Relaxed structures from a DFT study of the Frank partial of vacancy type in ZnTe (F-43m)

They can include metastable forms and reference structures, such as a clean host or a free molecule. Learned potentials proposed many of the starting structures, and made any amorphous part.

A clean dipole's atoms and cell (154 Te and 154 Zn atoms), relaxed in r2SCAN:
308
Lattice="23.8302 -22.5933 -2.1969 21.3228 22.5933 1.8869 0 0 8.6483" pbc="T T T"
Te 38.104 -4.086 -0.263
Zn 33.12 -3.554 -0.28
Zn 40.602 -3.116 -0.26
Te 18.581 -2.139 -0.253
Te 40.585 -0.443 -0.276
Te 33.302 -11.99 -0.185
Te 28.372 -8.897 -0.153
Te 35.68 -7.929 -0.238
Zn 30.81 -7.787 -0.192
Zn 38.102 -6.775 -0.247
Te 30.885 -5.129 -0.198
Zn 25.807 -4.767 -0.173
Te 25.785 -2.168 -0.211
Zn 21.021 -1.284 -0.234
Zn 28.221 -1.29 -0.195
Zn 25.755 -15.143 -0.067
Te 25.816 -12.502 -0.086
Zn 28.31 -11.541 -0.133
Zn 23.305 -8.255 -0.102
Te 23.329 -5.641 -0.136
Zn 18.384 -4.713 -0.061
Te 20.612 -19.492 0.007
Zn 23.16 -18.656 -0.015
Te 23.227 -16.017 -0.027
Zn 18.146 -15.045 0.021
Te 18.185 -12.39 0.042
Zn 20.742 -11.687 -0.027
Te 20.787 -9.066 -0.039
Zn 0.535 0.432 0.042
Zn 13.216 -10.932 0.062
Te 13.156 -8.244 0.099
Zn 15.763 -7.823 0.113
Zn 8.215 -6.774 0.085
Te 8.222 -4.077 0.114
Te 3.054 -0.435 0.054
Te 10.557 -0.435 0.079
Zn 8.09 0.481 0.098
Zn 10.783 -3.269 0.193
Te 15.809 -5.198 0.316
Zn 30.457 1.908 0.877
Te 17.382 1.296 1.588
Te 14.941 -1.822 1.713
Zn 19.781 2.207 1.822
Zn 34.396 -7.117 1.924
Te 34.407 -4.37 1.889
Zn 36.828 -3.207 1.897
Te 22.168 -2.175 1.934
Zn 17.455 -1.26 1.908
Zn 24.615 -1.305 1.948
Te 36.819 -0.481 1.859
Te 44.394 -0.433 1.894
Zn 41.873 0.442 1.888
Zn 34.328 0.463 1.868
Te 24.504 1.301 1.915
Zn 26.941 2.145 1.885
Te 34.293 3.274 1.948
Zn 36.835 4.116 1.915
Te 19.456 4.78 1.929
Zn 14.25 4.98 1.926
Zn 21.938 5.658 1.949
Te 36.916 6.825 1.921
Te 14.319 7.679 1.945
Zn 32.059 8.347 1.94
Zn 16.753 8.828 1.946
Te 31.985 11.04 1.949
Te 21.876 18.65 1.947
Zn 29.534 -15.008 2.047
Te 29.591 -12.345 2.026
Zn 32.02 -11.211 1.98
Te 32.095 -8.533 1.968
Zn 27.073 -8.139 2.011
Te 27.097 -5.518 1.987
Zn 22.105 -4.782 2.028
Zn 29.543 -4.514 1.971
Te 29.555 -1.904 1.961
Te 11.912 3.573 2.014
Te 26.878 4.741 1.964
Zn 29.43 5.311 2.037
Zn 9.407 7.911 2.02
Te 29.45 7.926 2.009
Te 21.885 8.267 1.954
Zn 24.405 9.086 1.964
Te 16.802 11.49 1.954
Te 24.407 11.707 1.961
Zn 11.81 11.951 1.969
Zn 26.967 12.437 1.972
Zn 19.292 12.474 1.955
Te 19.326 15.121 1.95
Te 26.972 15.086 1.967
Zn 21.851 16.008 1.954
Zn 24.421 19.499 1.959
Te 24.447 -19.509 2.145
Zn 26.979 -18.623 2.118
Te 27.036 -15.975 2.092
Zn 21.95 -15.17 2.139
Te 22.008 -12.537 2.131
Zn 24.533 -11.69 2.079
Te 24.582 -9.063 2.057
Zn 19.556 -8.188 2.127
Te 19.602 -5.586 2.096
Zn 11.713 0.798 2.111
Zn 6.936 4.075 2.114
Te 6.982 6.755 2.08
Te 19.401 -15.954 2.178
Te 14.405 -11.991 2.218
Zn 16.978 -11.417 2.214
Te 9.411 -7.821 2.244
Te 4.391 -3.971 2.24
Zn 4.335 0.448 2.216
Te 4.429 3.114 2.152
Te 16.982 -8.78 2.26
Zn 11.963 -7.163 2.273
Zn 6.94 -3.132 2.266
Te 6.835 -0.444 2.257
Zn 31.24 0.187 2.275
Te 11.933 -4.439 2.367
Zn 14.568 -4.221 2.59
Te 13.966 0.211 3.298
Zn 16.015 1.838 3.7
Zn 33.12 -3.553 4.044
Te 33.108 -0.73 3.996
Te 40.585 -0.443 4.048
Zn 38.074 0.474 4.029
Te 20.93 1.319 3.993
Te 33.302 -11.99 4.14
Te 35.68 -7.929 4.086
Zn 30.81 -7.787 4.132
Zn 38.102 -6.775 4.077
Te 30.885 -5.129 4.127
Te 38.104 -4.086 4.061
Zn 40.602 -3.116 4.064
Te 25.785 -2.168 4.113
Te 18.581 -2.139 4.071
Zn 21.021 -1.284 4.091
Zn 28.221 -1.29 4.129
Te 28.132 1.3 4.061
Zn 23.358 2.2 4.071
Te 38.102 3.165 4.071
Zn 40.654 3.988 4.059
Te 15.635 4.391 4.07
Zn 33.241 4.529 4.126
Te 23.179 4.805 4.111
Zn 18.097 5.455 4.093
Zn 25.668 5.618 4.126
Te 33.236 7.259 4.097
Zn 35.77 7.923 4.087
Te 18.076 8.088 4.107
Te 25.658 8.225 4.128
Zn 13.034 8.458 4.114
Zn 20.572 9.037 4.115
Te 13.092 11.151 4.128
Te 28.204 11.499 4.136
Te 20.59 11.671 4.117
Zn 30.786 12.085 4.115
Zn 15.517 12.302 4.117
Zn 23.116 12.535 4.122
Te 15.55 14.975 4.112
Te 23.143 15.171 4.118
Zn 18.04 15.957 4.111
Zn 25.694 15.973 4.127
Te 18.055 18.612 4.101
Zn 20.583 19.504 4.106
Te 25.816 -12.502 4.238
Zn 28.31 -11.541 4.191
Te 28.372 -8.897 4.171
Zn 23.305 -8.255 4.222
Te 23.329 -5.641 4.188
Zn 25.807 -4.767 4.151
Te 30.628 4.322 4.221
Zn 10.622 4.403 4.186
Te 10.69 7.11 4.178
Zn 28.221 8.864 4.166
Te 20.612 -19.492 4.331
Zn 23.16 -18.656 4.309
Te 23.227 -16.017 4.298
Zn 25.755 -15.143 4.257
Zn 18.146 -15.045 4.345
Zn 20.742 -11.687 4.298
Te 20.787 -9.066 4.285
Zn 18.385 -4.713 4.263
Te 8.206 3.2 4.276
Te 18.185 -12.39 4.366
Zn 13.216 -10.932 4.386
Te 13.156 -8.244 4.423
Zn 15.763 -7.824 4.438
Zn 8.215 -6.774 4.409
Te 8.221 -4.077 4.439
Te 3.054 -0.435 4.379
Te 10.558 -0.436 4.404
Zn 0.535 0.432 4.366
Zn 8.09 0.481 4.423
Zn 10.783 -3.269 4.517
Te 15.81 -5.198 4.641
Zn 30.458 1.908 5.202
Te 17.382 1.295 5.912
Te 14.942 -1.822 6.035
Zn 19.781 2.207 6.146
Zn 34.396 -7.117 6.248
Te 34.407 -4.37 6.213
Zn 36.828 -3.207 6.221
Zn 17.455 -1.26 6.232
Te 36.819 -0.481 6.184
Te 44.394 -0.433 6.218
Zn 41.873 0.442 6.212
Zn 34.328 0.463 6.192
Te 24.504 1.301 6.239
Zn 26.942 2.145 6.209
Zn 36.835 4.116 6.239
Te 36.916 6.826 6.245
Zn 32.02 -11.211 6.304
Te 32.095 -8.533 6.292
Zn 27.073 -8.139 6.336
Te 27.097 -5.518 6.311
Zn 29.543 -4.514 6.295
Te 22.168 -2.175 6.258
Te 29.556 -1.904 6.285
Zn 24.615 -1.305 6.272
Te 34.293 3.274 6.272
Te 11.912 3.573 6.338
Te 26.878 4.741 6.288
Te 19.456 4.78 6.254
Zn 14.25 4.98 6.25
Zn 21.938 5.658 6.273
Te 14.319 7.679 6.269
Zn 9.407 7.91 6.344
Te 29.45 7.926 6.333
Te 21.885 8.267 6.278
Zn 32.059 8.347 6.264
Zn 16.754 8.828 6.271
Zn 24.405 9.086 6.288
Te 31.985 11.04 6.274
Te 16.802 11.49 6.278
Te 24.407 11.707 6.285
Zn 11.81 11.951 6.293
Zn 26.967 12.437 6.297
Zn 19.292 12.474 6.279
Te 19.326 15.121 6.274
Te 26.972 15.086 6.291
Zn 21.851 16.008 6.279
Te 21.876 18.65 6.272
Zn 24.421 19.499 6.284
Zn 26.979 -18.623 6.442
Te 27.036 -15.975 6.417
Zn 29.534 -15.008 6.372
Te 29.591 -12.345 6.35
Zn 24.533 -11.69 6.403
Te 24.582 -9.063 6.381
Te 19.602 -5.586 6.42
Zn 22.105 -4.782 6.352
Zn 11.715 0.799 6.435
Zn 6.937 4.075 6.438
Zn 29.43 5.311 6.361
Te 6.982 6.755 6.404
Te 24.447 -19.509 6.469
Te 19.401 -15.954 6.502
Zn 21.95 -15.17 6.463
Te 22.008 -12.537 6.455
Te 14.405 -11.99 6.542
Zn 16.978 -11.417 6.538
Zn 19.556 -8.188 6.451
Zn 4.335 0.448 6.54
Te 4.429 3.114 6.476
Te 16.982 -8.78 6.584
Te 9.411 -7.821 6.568
Zn 11.963 -7.163 6.598
Te 4.391 -3.971 6.564
Zn 6.94 -3.132 6.591
Te 6.835 -0.444 6.581
Zn 31.24 0.187 6.601
Te 11.933 -4.439 6.691
Zn 14.568 -4.221 6.913
Te 13.967 0.209 7.623
Zn 16.014 1.837 8.024
Te 33.108 -0.731 8.321
Te 20.93 1.319 8.317
Zn 38.074 0.474 8.353
Te 28.131 1.3 8.385
Zn 23.358 2.2 8.396
Te 38.102 3.165 8.395
Zn 40.654 3.988 8.383
Te 15.635 4.39 8.394
Zn 33.24 4.529 8.45
Te 23.179 4.805 8.435
Zn 18.097 5.454 8.417
Te 33.236 7.259 8.421
Zn 35.77 7.923 8.411
Te 18.076 8.088 8.431
Zn 13.034 8.457 8.438
Zn 20.572 9.036 8.44
Te 20.59 11.671 8.441
Zn 30.786 12.085 8.44
Zn 15.517 12.302 8.441
Zn 23.116 12.535 8.446
Te 15.55 14.975 8.436
Te 23.143 15.171 8.442
Zn 18.04 15.957 8.435
Te 18.055 18.612 8.425
Zn 20.583 19.504 8.431
Te 30.628 4.323 8.545
Zn 10.623 4.403 8.511
Zn 25.669 5.618 8.45
Te 10.69 7.11 8.502
Te 25.658 8.225 8.452
Zn 28.221 8.864 8.49
Te 13.092 11.151 8.452
Te 28.204 11.499 8.461
Zn 25.694 15.973 8.451
Te 8.206 3.2 8.6

A clean dipole's atoms and cell (154 Te and 154 Zn atoms), relaxed in r2SCAN:
308
Lattice="22.9827 -22.8877 -2.1427 21.7902 22.8877 2.2185 0 0 8.6483" pbc="T T T"
Te 13.403 -8.53 -0.051
Zn 11.089 -3.71 -0.104
Te 20.645 -19.73 0.005
Zn 23.201 -18.927 0.01
Te 23.302 -16.273 0.009
Zn 25.831 -15.441 0.014
Zn 18.317 -15.157 0.003
Te 25.884 -12.786 0.02
Te 18.353 -12.506 -0.001
Zn 28.379 -11.886 0.026
Zn 20.886 -11.797 0.014
Zn 13.402 -11.178 -0.023
Te 20.91 -9.156 0.021
Te 28.417 -9.233 0.034
Zn 23.418 -8.377 0.032
Zn 30.847 -8.197 0.031
Zn 15.965 -7.961 -0.011
Zn 8.481 -7.066 -0.005
Te 23.408 -5.741 0.048
Te 30.884 -5.565 0.044
Te 16.01 -5.328 -0.02
Zn 18.548 -4.69 0.029
Te 8.54 -4.396 0.004
Zn 32.856 -3.734 0.048
Zn 3.612 -3.176 -0.009
Te 18.652 -2.069 0.045
Te 3.796 -0.506 -0.016
Te 35.706 -7.895 0.05
Zn 38.122 -6.653 0.057
Zn 25.886 -4.912 0.051
Te 38.155 -3.957 0.057
Zn 40.726 -3.025 0.061
Te 25.931 -2.292 0.066
Zn 28.391 -1.46 0.06
Zn 21.145 -1.265 0.064
Te 40.888 -0.361 0.062
Zn 9.021 0.142 0.099
Zn 13.548 -1.154 0.183
Zn 16.323 2.345 0.367
Zn 31.986 -1.717 1.316
Te 13.756 1.823 1.343
Te 14.597 -12.166 2.144
Zn 12.217 -7.508 2.096
Te 12.225 -4.868 2.062
Zn 29.506 -4.909 2.147
Zn 14.794 -4.433 2.133
Zn 5.124 0.357 2.145
Te 12.826 4.423 2.111
Te 24.482 -19.81 2.174
Zn 19.369 -18.823 2.166
Te 27.099 -16.302 2.181
Te 19.508 -16.152 2.163
Zn 22.044 -15.386 2.172
Zn 29.601 -15.372 2.186
Te 22.104 -12.732 2.174
Te 29.663 -12.683 2.191
Zn 24.62 -11.929 2.184
Zn 17.15 -11.54 2.16
Zn 32.039 -11.446 2.189
Te 24.641 -9.287 2.191
Te 17.166 -8.897 2.16
Te 32.186 -8.771 2.203
Zn 27.13 -8.445 2.196
Zn 19.703 -8.225 2.182
Te 9.648 -8.099 2.153
Zn 34.39 -7.128 2.179
Te 27.083 -5.82 2.206
Te 19.729 -5.591 2.202
Zn 22.227 -4.812 2.211
Te 34.419 -4.323 2.161
Te 4.841 -4.115 2.151
Zn 7.413 -3.323 2.169
Zn 36.976 -2.948 2.229
Te 29.61 -2.33 2.224
Te 22.294 -2.181 2.239
Zn 24.78 -1.364 2.235
Zn 17.499 -1.179 2.21
Te 7.598 -0.616 2.209
Te 37.034 -0.274 2.204
Zn 42.221 0.496 2.22
Te 32.483 0.648 2.197
Te 24.896 1.254 2.243
Zn 27.409 2.033 2.204
Te 5.358 3.039 2.167
Te 34.938 3.82 2.217
Zn 7.928 3.928 2.189
Zn 37.485 4.384 2.226
Te 27.488 4.642 2.222
Te 20.117 4.91 2.24
Zn 15.23 5.671 2.228
Zn 22.611 5.729 2.224
Te 7.912 6.666 2.178
Te 37.568 7.054 2.214
Te 30.068 7.858 2.221
Zn 10.229 8.025 2.189
Te 15.133 8.262 2.193
Te 22.596 8.357 2.214
Zn 32.629 8.49 2.21
Zn 25.123 9.128 2.216
Zn 17.612 9.249 2.206
Te 10.371 10.723 2.188
Te 32.62 11.138 2.21
Te 25.135 11.764 2.21
Te 17.622 11.886 2.2
Zn 12.618 12.266 2.195
Zn 27.689 12.468 2.207
Zn 20.142 12.774 2.206
Te 27.717 15.123 2.207
Te 20.188 15.418 2.204
Zn 22.734 16.251 2.207
Te 22.834 18.898 2.207
Te 14.946 -1.785 2.262
Te 17.718 1.417 2.337
Zn 20.174 2.294 2.263
Zn 30.068 5.209 2.252
Zn 34.949 1.271 3.199
Te 11.179 -1.25 3.643
Te 13.938 1.646 4.141
Zn 11.069 -3.778 4.24
Te 20.644 -19.73 4.329
Zn 23.201 -18.928 4.336
Te 23.299 -16.273 4.337
Zn 25.828 -15.443 4.345
Zn 18.318 -15.159 4.323
Te 25.88 -12.789 4.349
Te 18.356 -12.508 4.321
Zn 20.889 -11.798 4.335
Zn 13.402 -11.167 4.302
Te 20.915 -9.157 4.34
Te 13.399 -8.516 4.274
Zn 15.96 -7.943 4.32
Zn 8.463 -7.087 4.319
Te 15.996 -5.303 4.326
Te 8.511 -4.427 4.328
Zn 3.612 -3.178 4.313
Te 3.793 -0.507 4.309
Zn 1.287 0.418 4.314
Zn 4.061 3.917 4.322
Te 11.6 7.237 4.297
Zn 28.374 -11.893 4.357
Te 28.404 -9.243 4.363
Zn 23.424 -8.376 4.353
Zn 30.831 -8.209 4.37
Te 35.673 -7.851 4.369
Zn 38.109 -6.656 4.379
Te 23.422 -5.739 4.366
Te 30.757 -5.578 4.377
Zn 25.902 -4.911 4.37
Zn 18.537 -4.676 4.367
Zn 33.115 -4.54 4.377
Te 38.165 -3.962 4.381
Zn 40.739 -3.028 4.385
Te 25.98 -2.292 4.382
Te 18.624 -2.052 4.41
Zn 28.439 -1.408 4.378
Zn 21.118 -1.254 4.399
Zn 13.603 -0.939 4.445
Te 40.907 -0.368 4.386
Zn 9.072 0.105 4.41
Zn 38.384 0.534 4.383
Te 28.595 1.156 4.382
Zn 31.199 1.508 4.379
Zn 23.729 2.172 4.424
Zn 16.453 2.275 4.445
Te 9.234 2.998 4.351
Te 38.621 3.273 4.38
Te 31.273 4.193 4.38
Te 23.785 4.797 4.39
Te 16.442 4.887 4.399
Zn 33.845 4.873 4.38
Zn 26.3 5.559 4.384
Zn 18.898 5.8 4.396
Te 33.804 7.515 4.377
Zn 36.379 8.062 4.373
Te 26.318 8.187 4.377
Te 18.866 8.418 4.372
Zn 13.802 8.846 4.375
Zn 28.879 8.842 4.376
Zn 21.378 9.26 4.376
Te 13.904 11.54 4.362
Te 28.876 11.487 4.372
Te 21.387 11.894 4.37
Zn 31.434 12.135 4.373
Zn 16.341 12.69 4.366
Zn 23.923 12.698 4.372
Te 23.972 15.341 4.369
Te 16.399 15.365 4.364
Zn 26.528 16.111 4.369
Zn 18.928 16.294 4.367
Te 19.008 18.948 4.363
Zn 21.577 19.8 4.368
Te 21.749 22.458 4.368
Te 21.223 1.369 4.474
Zn 11.523 4.402 4.522
Zn 34.947 1.271 5.566
Zn 12.216 -7.513 6.433
Te 12.223 -4.874 6.403
Zn 10.226 8.024 6.425
Te 24.488 -19.809 6.498
Zn 19.38 -18.815 6.49
Te 27.112 -16.302 6.504
Te 19.508 -16.145 6.489
Zn 22.043 -15.381 6.497
Zn 29.624 -15.38 6.509
Te 22.102 -12.728 6.5
Te 29.674 -12.692 6.515
Te 14.597 -12.168 6.465
Zn 24.617 -11.926 6.509
Zn 17.151 -11.547 6.481
Zn 32.068 -11.49 6.512
Te 24.638 -9.283 6.518
Te 17.169 -8.904 6.476
Te 32.199 -8.8 6.522
Zn 27.126 -8.44 6.526
Zn 19.708 -8.235 6.502
Te 9.646 -8.1 6.478
Te 27.077 -5.815 6.538
Te 19.738 -5.604 6.517
Zn 22.235 -4.819 6.528
Zn 14.781 -4.37 6.484
Te 4.839 -4.115 6.477
Zn 7.409 -3.326 6.492
Zn 36.976 -2.95 6.532
Te 29.603 -2.323 6.538
Te 22.308 -2.19 6.545
Zn 24.792 -1.371 6.538
Te 7.61 -0.62 6.524
Zn 5.13 0.352 6.466
Te 5.352 3.036 6.483
Te 34.938 3.821 6.544
Zn 7.919 3.909 6.501
Zn 37.485 4.384 6.532
Te 27.494 4.644 6.545
Zn 30.073 5.212 6.508
Zn 15.034 5.511 6.543
Te 7.913 6.659 6.479
Te 37.569 7.053 6.534
Te 30.071 7.861 6.531
Te 15.124 8.149 6.526
Te 22.587 8.342 6.538
Zn 32.631 8.494 6.544
Zn 25.114 9.118 6.537
Zn 17.58 9.208 6.534
Te 10.374 10.723 6.472
Te 32.622 11.143 6.537
Te 25.128 11.754 6.534
Te 17.614 11.857 6.528
Zn 12.605 12.305 6.506
Zn 27.681 12.455 6.536
Zn 20.131 12.763 6.531
Te 27.702 15.107 6.532
Te 20.186 15.411 6.529
Zn 22.732 16.248 6.531
Te 22.833 18.896 6.531
Zn 34.392 -7.139 6.563
Zn 29.499 -4.9 6.598
Te 34.422 -4.33 6.591
Te 14.885 -1.731 6.596
Zn 17.433 -1.14 6.564
Te 37.032 -0.274 6.561
Zn 42.22 0.496 6.552
Te 32.477 0.653 6.566
Te 24.936 1.245 6.563
Zn 27.441 2.035 6.575
Zn 19.956 2.274 6.621
Te 12.963 3.899 6.642
Te 20.094 4.895 6.555
Zn 22.596 5.71 6.551
Te 17.431 1.471 6.732
Zn 31.981 -1.713 7.443
Te 11.182 -1.126 7.945
Zn 11.379 4.713 8.526
Zn 1.292 0.419 8.637
Zn 4.07 3.917 8.65
Te 11.505 7.411 8.626
Zn 38.378 0.603 8.706
Te 28.647 1.127 8.719
Te 21.251 1.36 8.72
Zn 31.265 1.682 8.71
Zn 23.744 2.172 8.711
Te 9.222 3.064 8.677
Te 38.626 3.307 8.704
Te 31.232 4.296 8.705
Te 23.792 4.798 8.711
Zn 33.814 4.84 8.705
Te 16.439 4.908 8.71
Zn 26.308 5.569 8.706
Zn 18.922 5.784 8.722
Te 33.815 7.497 8.701
Zn 36.385 8.06 8.696
Te 26.318 8.192 8.701
Te 18.865 8.406 8.697
Zn 28.883 8.825 8.7
Zn 13.797 8.869 8.658
Zn 21.376 9.256 8.698
Te 28.877 11.476 8.697
Te 13.895 11.556 8.666
Te 21.386 11.891 8.693
Zn 31.432 12.137 8.699
Zn 16.337 12.696 8.683
Zn 23.922 12.695 8.695
Te 23.971 15.34 8.694
Te 16.399 15.369 8.682
Zn 26.527 16.111 8.694
Zn 18.928 16.295 8.689
Te 19.008 18.949 8.693
Zn 21.578 19.8 8.693
Te 21.747 22.458 8.695
